Relaxed structures: amorphous P15Ge5Te45Se35

A learned potential made each cell by melting and quenching, and DFT then relaxed it at 0 K.

A cell of the glass, with its volume free (Ge5P14Se34Te44), relaxed in r2SCAN+rVV10:
97
Lattice="14.6028 0 0 0 14.6028 0 0 0 14.6028" pbc="T T T"
Se 12.019 2.581 0.108
Se 3.897 9.716 0.314
Te 14.487 3.406 0.431
Se 0.345 9.253 0.365
Te 10.045 12.404 0.488
Te 5.454 14.434 0.513
P 12.665 8.898 0.581
Te 9.318 0.605 0.826
Te 4.937 3.931 0.782
Se 12.535 6.623 0.834
Te 7.175 7.153 0.757
Te 8.61 9.597 0.877
Te 13.812 12.343 1.126
Te 9.56 3.837 1.243
Te 1.885 12.674 1.524
P 11.674 0.893 1.617
Se 1.954 0.59 1.848
Ge 5.027 8.203 1.765
Se 3.488 6.428 2.231
Te 7.04 4.431 2.723
Te 10.726 11.783 3.243
Te 10.628 7.813 3.554
Se 5.581 9.631 3.623
Te 13.359 3.806 3.791
P 14.581 7.412 3.916
P 7.815 9.149 3.936
Te 7.072 1.936 4.004
Te 11.314 2.013 3.97
Ge 2.233 0.558 4.221
Se 14.166 10.694 4.305
Se 2.788 2.856 4.442
Se 4.201 13.805 4.394
Ge 3.218 6.808 4.588
Te 8.381 11.529 4.64
Se 2.723 9.172 4.677
Te 9.249 5.432 5.024
Se 1.135 5.782 5.048
Te 12.482 6.477 5.049
Se 0.362 14.357 5.339
P 0.526 8.937 5.42
Se 4.84 5.743 5.832
Te 12.12 10.248 5.821
Se 10.123 14.185 5.853
Te 7.498 7.729 6.106
Te 7.835 3.224 6.399
Te 13.727 1.928 6.635
Te 4.047 2.982 6.732
Ge 4.288 13.681 6.759
Se 6.675 13.773 6.815
Se 3.065 11.682 7.241
Te 13.311 12.193 7.448
Te 9.946 7.97 7.703
Te 9.725 0.995 7.842
Te 6.341 9.848 7.89
Se 3.245 0.787 7.988
Te 11.868 3.689 8.11
Se 2.392 8.502 8.121
Te 1.643 4.021 8.209
P 13.611 7.608 8.412
Te 8.922 10.471 8.689
Se 14.504 0.564 8.778
Te 7.545 5.295 8.891
P 7.38 13.431 8.95
Se 1.942 12.522 9.144
Te 3.348 5.935 9.345
Te 13.713 5.242 9.482
P 0.844 8.123 9.567
Se 12.003 8.526 9.617
Te 5.32 3.937 9.782
Te 11.903 11.939 9.786
P 11.166 14.441 9.897
Se 5.585 12.343 9.982
Se 6.898 0.722 10.163
Se 12.99 1.036 10.486
P 2.457 10.866 10.633
Te 5.348 8.164 10.71
Se 0.399 9.902 10.926
Te 7.936 7.348 11.069
P 5.462 14.086 11.457
Se 10.096 0.269 11.73
Te 9.224 12.02 11.881
Se 11.283 4.994 12.002
P 0.984 13.729 11.968
Se 0.329 6.49 12.353
Te 0.996 2.953 12.553
Se 2.419 12.063 12.603
Se 2.313 0.776 12.84
Se 4.31 6.761 12.788
Te 7.65 9.837 12.862
Se 11.907 8.924 12.986
Ge 12.643 6.663 13.065
Se 6.746 13.215 13.244
Te 9.083 5.178 13.347
P 2.89 8.412 13.313
Te 13.416 13.599 13.261
Te 6.156 2.134 13.762
P 1.278 7.22 14.379

A cell of the glass, with its volume free (Ge5P16Se36Te46), relaxed in r2SCAN+rVV10:
103
Lattice="14.9275 0 0 0 14.9275 0 0 0 14.9275" pbc="T T T"
Se 10.71 2.848 0.061
Te 1.972 8.983 0.246
Te 12.445 8.504 0.638
Se 14.131 1.861 0.782
Te 2.759 0.69 0.894
Te 6.565 1.092 0.902
P 7.678 6.542 1.124
Te 7.994 9.066 1.118
Te 12.919 11.097 1.184
Se 7.276 3.597 1.3
P 4.189 11.993 1.342
Se 1.002 12.46 1.886
Se 12.512 14.386 2
Te 2.663 3.879 2.272
Te 8.532 14.702 2.31
P 2.924 13.568 2.35
Se 3.364 6.353 2.545
Te 13.913 7.254 2.708
Te 5.825 9.121 2.934
Te 10.849 11.735 3.048
Se 5.552 11.626 3.167
Te 11.282 5.851 3.272
Te 4.383 2.206 3.733
Te 12.717 3.511 3.661
P 13.617 14.19 3.816
P 14.914 12.365 3.937
Te 9.85 9.382 3.954
Te 9.008 4.127 4.064
Se 14.809 1.134 4.381
Se 2.348 9.059 4.398
Te 6.479 5.386 4.624
P 2.641 6.802 4.673
Te 7.204 14.273 4.667
Te 13.851 9.127 4.814
Se 0.791 5.555 5.025
Se 1.547 12.983 5.379
Se 12.305 13.889 5.653
P 8.082 6.966 5.839
Se 8.04 1.413 5.917
Te 2.972 2.052 6.12
Se 11.948 2.854 6.146
Se 4.148 6.32 6.146
P 9.624 5.358 6.221
Te 11.516 8.914 6.204
Ge 13.398 0.98 6.352
Ge 2.287 9.88 6.715
Se 4.471 10.827 6.711
Ge 0.527 6.033 7.391
Te 0.33 11.457 7.352
P 7.606 11.939 7.576
Te 4.902 3.173 7.691
Te 12.837 5.767 7.794
Se 9.538 13.15 7.813
Ge 8.961 0.558 7.938
Se 8.336 4.468 7.966
Se 8.504 9.871 7.951
P 7.905 6.746 8.054
Se 14.665 0.715 8.284
P 5.564 0.805 8.253
Te 1.978 7.94 8.534
Se 10.806 1.806 8.679
Se 1.069 4.091 8.66
Se 5.764 6.977 8.803
Ge 4.384 11.784 8.887
Se 2.836 13.623 9.109
Te 14.366 9.231 9.23
Se 6.559 12.533 9.522
Se 7.349 1.164 9.622
P 13.903 4.12 9.598
P 3.832 0.65 9.671
Te 11.928 11.069 9.659
Te 11.266 7.236 9.755
Te 12.681 0.058 9.963
Se 3.774 10.021 10.33
Te 9.4 10.004 10.463
Te 10.389 4.924 10.841
Te 6.619 6.359 11.134
Se 14.212 5.561 11.288
Te 14.56 13.103 11.278
Te 10.137 13.734 11.36
Te 4.787 0.325 11.991
P 12.973 11.318 11.961
Se 7.08 8.602 12.235
Te 4.113 11.563 12.412
Te 2.951 6.05 12.496
Se 7.979 2.894 12.693
Te 2.002 3.387 12.7
Te 4.913 2.943 12.83
Te 12.416 4.496 12.882
P 11.473 12.465 13.108
Se 10.182 10.592 13.345
Te 1.622 11.216 13.519
Te 8.566 14.493 13.541
Se 1.649 0.164 13.577
Se 0.923 7.255 13.591
Se 14.19 0.425 13.838
Te 4.935 8.729 13.799
Te 7.775 11.812 14.119
Se 9.067 6.055 14.308
P 8.839 3.751 14.525
Te 0.066 4.129 14.818
Se 5.374 13.229 14.8
Te 5.414 6.202 14.902

A cell of the glass, with its volume free (Ge5P14Se34Te44), relaxed in r2SCAN+rVV10:
97
Lattice="14.5612 0 0 0 14.5612 0 0 0 14.5612" pbc="T T T"
Se 14.195 1.612 0.271
Ge 12.187 2.9 0.44
Se 10.119 6.525 0.405
Te 6.044 8.698 0.409
Te 13.097 5.354 0.467
Te 0.073 9.918 0.479
P 3.248 10.862 1.025
Te 11.681 13.454 0.989
Ge 4.376 14.284 1.102
Te 2.678 6.28 1.238
Se 2.953 1.6 1.428
Se 6.701 0.186 1.598
Te 8.03 6.551 1.89
Te 12.408 10.584 2.085
Te 7.723 11.029 2.076
Se 10.92 2.27 2.355
Se 3.905 12.421 2.562
Te 6.708 2.447 2.718
Se 0.348 13.415 3.04
Te 4.589 5.668 3.15
Te 12.686 7.877 3.117
Ge 1.621 0.888 3.245
Te 8.925 8.767 3.411
Se 0.173 2.786 3.466
Te 10.558 4.497 3.632
Te 10.104 12.52 3.613
Te 0.799 7.929 3.805
Te 5.048 8.328 4.107
Te 6.297 11.596 4.676
Se 3.33 0.635 4.886
Se 11.818 13.963 5.067
P 0.504 13.079 5.293
Te 6.461 1.698 5.422
Se 9.725 6.912 5.547
P 0.75 3.416 5.571
P 11.851 3.564 5.557
Te 8.798 11.124 5.823
P 13.073 12.239 5.778
Se 8.867 0.908 5.91
Se 13.67 4.946 5.863
Se 1.816 11.31 5.868
P 3.901 4.164 6.074
Te 6.414 4.774 6.086
Te 11.538 8.609 6.082
Te 0.558 9.12 6.28
Se 2.853 6.12 6.711
Te 6.112 7.73 6.652
Se 0.108 1.649 6.904
Ge 2.42 1.089 7.037
Se 5.007 11.375 7.124
Te 10.353 4.448 7.37
Se 3.815 2.826 7.936
Se 13.097 12.905 7.988
P 4.98 13.44 7.995
Ge 9.059 0.997 8.298
P 4.304 6.948 8.287
Se 2.752 13.837 8.496
Te 10.724 9.202 8.75
P 3.417 8.941 8.871
Te 11.166 2.36 9.018
Se 9.434 13.317 8.992
Se 7.004 1.907 9.206
Te 0.925 4.549 9.312
Te 13.586 10.776 9.287
Te 8.228 5.759 9.574
Te 12.401 7.053 9.895
P 6.509 10.942 9.877
Se 1.777 7.935 10.178
Se 5.443 12.916 10.215
Se 1.371 11.489 10.379
Se 5.019 9.205 10.505
Se 11.126 13.994 10.583
Te 0.667 1.089 10.951
P 8.06 2.595 11.09
Te 2.998 4.532 11.073
Te 13.531 4.538 11.316
Se 6.531 5.715 11.521
Te 10.291 6.169 11.457
Te 8.833 8.812 11.741
P 1.568 9.689 11.688
Te 11.703 11.782 11.699
Te 3.175 1.778 11.904
Se 7.371 11.084 11.993
P 6.351 3.523 12.224
Se 7.958 0.689 12.369
Te 13.744 9.01 12.466
Te 13.722 14.486 12.994
Se 10.811 2.561 13.068
Te 0.799 4.983 13.409
Se 4.014 13.678 13.416
Te 4.39 6.836 13.677
Te 9.837 12.304 13.859
Se 4.895 10.803 14.027
P 8.951 1.742 14.124
Se 7.526 3.606 14.225
Te 10.172 9.105 14.222
Te 1.69 12.268 14.206

A cell of the glass, with its volume free (Ge5P16Se36Te46), relaxed in r2SCAN+rVV10:
103
Lattice="14.9186 0 0 0 14.9186 0 0 0 14.9186" pbc="T T T"
Te 0.309 10.513 0.064
Se 10.883 8.725 0.636
Te 6.091 9.343 0.612
Te 4.375 12.339 0.684
Te 6.222 4.051 0.83
Te 4.772 0.195 0.929
Te 10.826 4.839 0.856
P 4.462 7.679 1.597
Se 2.114 5.429 1.826
Te 13.198 7.074 2.132
Te 9.192 7.446 2.107
Se 9.339 0.122 2.18
Te 1.27 1.603 2.156
Se 2.786 9.07 2.399
Te 8.582 12.455 2.585
Se 12.751 14.058 2.73
Te 14.203 10.469 2.779
Te 13.603 1.626 3.001
Te 7.557 9.591 3.148
Te 3.959 4.552 3.311
Te 0.096 12.931 3.528
Se 7.956 3.186 3.581
Te 0.085 5.416 3.552
Te 5.612 6.872 3.713
P 3.527 13.557 3.776
P 10.156 3.994 4.033
P 8.674 1.067 4.137
Te 11.321 8.159 4.245
P 3.809 9.895 4.266
Se 5.686 13.427 4.584
Se 10.708 1.978 4.927
Se 2.563 11.733 4.872
Ge 9.446 12.163 5.097
Se 2.749 0.22 5.286
Se 12.783 4.517 5.413
Te 11.961 12.74 5.43
P 9.319 5.315 5.69
Se 2.651 8.538 5.703
Te 9.089 9.634 5.778
Se 1.312 3.222 6.15
Se 13.203 8.565 6.191
Ge 4.767 14.576 6.447
P 11.315 5.603 6.595
Se 6.264 1.495 6.713
Se 8.156 13.263 6.722
Se 8.896 3.892 7.436
Te 1.575 5.443 7.424
Se 5.696 8.65 7.399
P 11.665 7.603 7.529
P 3.554 9.453 7.597
Se 13.715 0.459 7.756
Te 11.541 11.006 7.773
Ge 0.516 2.064 8.06
Se 0.574 10.701 8.196
Te 9.854 14.862 8.173
P 11.057 4.192 8.309
Te 5.502 4.612 8.344
Se 4.363 13.222 8.361
P 2.146 13.828 8.517
P 5.716 2.136 8.817
Se 2.471 1.123 9.083
Se 2.789 7.868 9.095
Se 12.881 6.665 9.222
Se 8.132 7.801 9.441
Se 7.092 11.127 9.52
Te 13.575 11.937 9.462
Te 3.003 4.503 9.563
P 6.212 9.001 9.603
Se 14.398 3.401 9.73
Ge 13.11 1.383 9.883
P 7.65 2.124 9.904
P 10.848 5.78 9.918
Te 10.485 12.653 9.86
Ge 1.49 9.619 10.058
Se 10.829 1.715 10.188
Se 7.589 14.762 10.217
Te 7.304 5.569 10.667
Te 1.905 13.153 10.971
Se 3.181 10.977 11.051
Te 10.58 9.508 11.304
Se 14.828 8.716 11.611
Se 14.009 14.81 11.55
Se 6.62 2.936 11.733
Se 11.375 4.558 11.749
Te 6.729 11.739 11.973
Te 5.631 14.633 12.002
P 1.316 7.078 12.422
Se 4.821 6.872 12.713
Te 8.377 9.437 13.019
Te 10.447 14.466 13.046
Te 12.413 10.651 13.163
Te 8.273 6.499 13.357
Te 11.15 6.681 13.531
Te 12.904 0.721 13.682
Te 14.227 3.87 13.706
Te 3.009 8.408 13.739
Te 4.373 4.579 13.791
Te 8.695 3.553 14.193
Se 0.004 6.366 14.164
Te 1.276 2.065 14.321
Te 7.091 0.024 14.377
Te 10.708 12.215 14.647
Te 1.676 12.801 14.81

A cell of the glass, with its volume free (Ge5P14Se34Te44), relaxed in r2SCAN+rVV10:
97
Lattice="14.6016 0 0 0 14.6016 0 0 0 14.6016" pbc="T T T"
Se 10.666 9.832 0.361
P 14.223 11.943 0.686
Se 3.323 13.192 0.699
Se 12.965 1.018 0.867
Se 2.753 4.919 0.956
P 4.674 2.284 1.099
Te 12.93 6.731 1.209
P 3.308 9.786 1.152
P 2.495 2.686 1.446
Se 9.197 1.913 1.503
P 1.347 8.784 1.476
Te 8.62 10.804 1.665
Te 9.005 13.821 1.669
Se 5.846 4.07 1.881
Se 14.526 10.448 2.335
Se 5.542 0.613 2.366
Te 9.548 5.076 2.479
P 13.182 14.058 2.517
Ge 7.233 2.288 2.733
Te 6.416 7.504 3.016
Se 0.706 14.217 3.291
Te 13.563 5.197 3.436
Se 9.006 7.383 3.401
Se 11.562 11.364 3.644
Se 2.641 2.612 3.727
Se 1.761 8.308 3.705
Te 1.701 5.774 3.838
Ge 10.316 13.383 3.921
Se 11.941 0.541 4.084
Te 3.2 11.972 4.186
P 0.608 1.668 4.347
Te 12.224 7.654 4.697
Ge 9.33 4.052 4.874
Se 5.898 9.116 4.88
Te 5.735 12.492 5.024
Se 7.619 2.393 5.061
Te 10.491 9.917 5.58
Se 9.019 13.252 5.898
Se 11.227 3.121 6.035
Te 5.288 0.343 6.24
Se 2.284 10.706 6.277
Te 14.415 11.462 6.295
Se 1.513 1.236 6.37
Se 9.162 5.834 6.447
Se 3.61 6.738 6.577
Te 0.192 4.659 6.889
P 3.517 4.568 7.14
Te 13.451 7.088 7.195
Te 6.095 7.858 7.156
Te 10.982 12.335 7.406
Te 13.721 0.717 7.472
Se 5.681 3.826 7.531
P 10.635 4.568 7.68
Se 8.346 9.519 7.699
Te 6.817 14.259 8.402
Se 11.042 0.243 8.538
Te 1.529 8.384 8.705
Te 13.547 3.127 8.904
Te 4.706 10.68 8.885
Te 13.95 12 8.945
Te 8.868 3.128 9.096
Te 2.752 0.009 9.618
Te 3.011 4.382 9.637
P 5.532 4.092 9.798
P 8.004 9.28 9.932
Se 10.17 6.731 9.958
Te 13.915 9.406 10.029
Se 6.256 6.271 10.118
Te 5.244 0.795 10.372
Ge 8.406 5.256 10.539
Se 6.703 11.101 10.476
Te 2.906 12.018 10.563
Se 14.521 5.955 10.801
Te 3.417 8.614 10.785
Te 11.609 14.006 10.885
Se 9.82 10.194 11.038
Te 8.492 1.661 11.98
Te 14.557 2.081 11.995
P 12.702 5.596 12.048
Ge 10.129 8.012 11.965
Te 11.624 1.872 12.104
Se 0.405 12.912 12.411
Te 1.807 7.018 12.705
Te 8.443 13.634 12.661
Te 3.245 4.551 12.944
Se 12.335 7.737 12.888
Te 8.534 4.845 13.118
Se 8.302 7.415 13.368
Se 4.809 1.92 13.574
P 0.841 11.093 13.658
Te 5.774 13.413 13.709
Te 12.036 11.63 13.861
Te 0.533 0.392 14.24
Te 13.568 4.509 14.199
Te 6.7 10.826 14.225
P 2.988 11.307 14.181
Te 4.14 7.877 14.393

A cell of the glass, with its volume free (Ge5P16Se36Te46), relaxed in r2SCAN+rVV10:
103
Lattice="14.9178 0 0 0 14.9178 0 0 0 14.9178" pbc="T T T"
Te 3.337 3.213 0.077
Te 3.846 0.404 0.403
Se 12.268 2.458 0.88
Te 2.147 7.857 0.912
Se 4.608 12.404 0.897
Te 9.358 8.049 1.165
Te 0.186 11.332 1.18
Se 7.155 4.46 1.275
Te 11.657 6.631 1.611
Se 11.293 13.231 1.627
Te 0.605 3.791 1.689
Te 7.752 13.12 2.205
Te 9.377 1.439 2.323
Te 4.721 4.752 2.33
Te 13.837 13.482 2.297
Te 2.076 0.224 2.522
Te 4.188 8.079 2.785
Se 0.463 7.816 3.023
Te 13.651 2.32 3.181
Te 9.019 4.03 3.245
P 0.681 9.976 3.262
Te 7.006 0.547 3.522
P 9.997 12.877 3.466
Se 2.061 4.699 3.662
Te 3.104 10.553 3.708
Se 10.332 10.62 3.747
Te 3.796 14.261 4.48
Te 6.358 4.566 4.959
Se 13.508 5.82 5.03
Se 14.237 10.467 4.961
Se 9.992 6.841 5.075
Se 7.059 9.106 5.105
Se 10.825 3.28 5.398
P 0.626 12.337 5.444
Te 12.045 13.953 5.401
P 3.8 1.642 5.645
Te 0.34 3.49 5.736
Ge 8.963 10.47 5.697
P 11.557 5.311 5.786
Te 4.018 5.97 5.771
Se 8.039 12.632 6.028
P 5.8 12.188 6.12
P 5.365 10.002 6.258
Se 14.294 13.682 6.729
Se 1.887 1.528 6.789
Te 1.512 7.736 7.01
Se 5.376 1.094 7.266
Ge 9.74 7.301 7.429
Te 2.078 11.693 7.404
Te 13.299 2.475 7.639
Te 7.376 4.36 7.63
Te 10.322 9.81 7.86
Te 10.928 13.51 7.933
Se 11.39 5.71 8.046
Se 14.266 8.603 8.083
Te 9.052 0.561 8.204
P 5.727 12.855 8.218
Te 4.131 4.759 8.307
Se 7.591 6.789 8.321
P 4.137 14.403 8.344
Se 5.648 9.377 8.503
Te 1.418 5.474 8.653
Ge 0.476 10.441 9.032
P 4.627 11.257 9.33
Te 10.389 2.472 9.748
Te 14.695 2.65 10.018
Se 8.069 10.765 9.959
Se 13.62 11.768 9.955
Se 1.136 0.413 10.098
Se 4.37 14.546 10.632
Se 2.011 9.811 10.764
Te 13.061 5.511 10.894
Se 11.578 8.877 10.92
P 6.134 11.578 10.949
P 6.538 13.786 11.034
Te 9.791 12.154 11.24
Te 8.376 3.491 11.316
Te 3.095 3.492 11.357
Te 10.435 6.539 11.351
Te 5.672 7.246 11.376
Se 12.576 14.583 11.401
Te 2.596 6.266 11.595
Ge 14.87 14.696 12.049
Se 7.976 8.169 12.218
Se 0.307 9.05 12.215
Ge 14.147 11.179 12.205
P 10.594 10.12 12.537
P 11.823 1.406 12.717
Se 4.884 10.927 12.684
Te 5.349 3.127 12.934
Se 0.843 12.719 13.038
Se 9.87 0.327 13.229
Se 6.567 14.084 13.28
Te 13.905 4.953 13.46
Se 12.282 11.195 13.671
Se 0.072 1.42 13.775
Te 4.321 6.813 13.823
Te 8.697 2.422 14.058
P 6.081 12.014 14.277
Te 7.84 6.543 14.359
P 12.904 0.695 14.532
Te 13.503 7.4 14.619
Se 7.83 10.906 14.768
